Relaxed structures: Im-3m Cr(110) on Fd-3m C(110)

2 cells of Cr(110) on 3 of C(110), with [1-10] along [1-1-2]; the film is strained by +4.5% and +4.5% in the plane and −4.9% along its normal. The learned potential PET-MAD placed the film on the substrate, for up to three pairs of terminations. DFT then relaxed up to 6 Å on each side of the interface, with the rest of the substrate held and the rest of the film rigid, and the same atoms of each slab alone.

The strained slab of Im-3m Cr(110) alone (Cr24), relaxed in r2SCAN+rVV10:
24
Lattice="2.5165 3.5588 0 -5.0329 3.5588 0 0 0 23.04" pbc="T T F"
Cr -0.023 0.636 6.404
Cr -2.539 2.415 6.404
Cr -0.023 3.305 6.404
Cr -2.539 5.084 6.404
Cr -1.281 1.525 8.429
Cr 1.236 2.415 8.429
Cr -3.797 3.305 8.429
Cr -1.281 4.194 8.429
Cr -0.023 0.635 10.468
Cr -2.539 2.415 10.468
Cr -0.023 3.305 10.468
Cr -2.539 5.084 10.468
Cr -1.281 1.525 12.512
Cr 1.236 2.415 12.512
Cr -3.797 3.305 12.512
Cr -1.281 4.194 12.512
Cr -0.023 0.635 14.497
Cr -2.539 2.415 14.497
Cr -0.023 3.305 14.497
Cr -2.539 5.084 14.497
Cr -1.281 1.525 16.481
Cr 1.236 2.415 16.481
Cr -3.797 3.305 16.481
Cr -1.281 4.194 16.481
